Relaxed surfaces of CaCu6O8 (Fm-3m)

Miller indices refer to the conventional cell with roughly a = 9.3 Å. A slab's termination, or an adsorbate's site, needn't be the most stable one. Unless it was free, the lattice is the bulk crystal's, which may come from another functional.

A (110) slab (4 Ca, 24 Cu and 32 O atoms, net moment 7 μB), relaxed in r2SCAN with the first 30 atoms held:
60
Lattice="6.4419 0 0 0 9.1658 0 0 0 26.668" pbc="T T F"
O 3.221 3.258 10.76
O 3.221 5.908 10.76
Cu 1.61 2.291 11.033
Cu 4.831 2.291 11.033
Cu 1.61 6.874 11.033
Cu 4.831 6.874 11.033
O 0 1.325 11.306
O 0 7.841 11.306
Cu 0 0 12.658
O 1.356 3.223 12.658
O 5.086 3.223 12.658
Cu 0 4.583 12.658
Ca 3.221 4.583 12.658
O 1.356 5.943 12.658
O 5.086 5.943 12.658
O 0 1.325 14.01
O 0 7.841 14.01
Cu 1.61 2.291 14.283
Cu 4.831 2.291 14.283
Cu 1.61 6.874 14.283
Cu 4.831 6.874 14.283
O 3.221 3.258 14.556
O 3.221 5.908 14.556
Ca 0 0 15.908
Cu 3.221 0 15.908
O 1.865 1.36 15.908
O 4.577 1.36 15.908
Cu 3.221 4.583 15.908
O 1.865 7.806 15.908
O 4.577 7.806 15.908
O 0 1.9 7.546
O 0 7.266 7.546
Cu 1.615 2.486 8.027
Cu 4.827 2.486 8.027
O 3.221 3.331 8.01
O 3.221 5.834 8.01
Cu 1.615 6.68 8.027
Cu 4.827 6.68 8.027
Ca 0 0 9.11
Cu 3.221 4.583 9.387
Cu 3.221 0 9.517
O 1.881 1.306 9.483
O 4.561 1.306 9.483
O 1.881 7.86 9.483
O 4.561 7.86 9.483
O 3.221 3.277 17.267
O 3.221 5.889 17.267
Cu 1.598 2.387 17.476
Cu 4.844 2.387 17.476
Cu 1.598 6.779 17.476
Cu 4.844 6.779 17.476
O 0 1.485 17.752
O 0 7.681 17.752
Cu 0 0 18.793
Cu 0 4.583 18.933
O 1.321 3.315 19.023
O 5.121 3.315 19.023
O 1.321 5.851 19.023
O 5.121 5.851 19.023
Ca 3.221 4.583 19.209
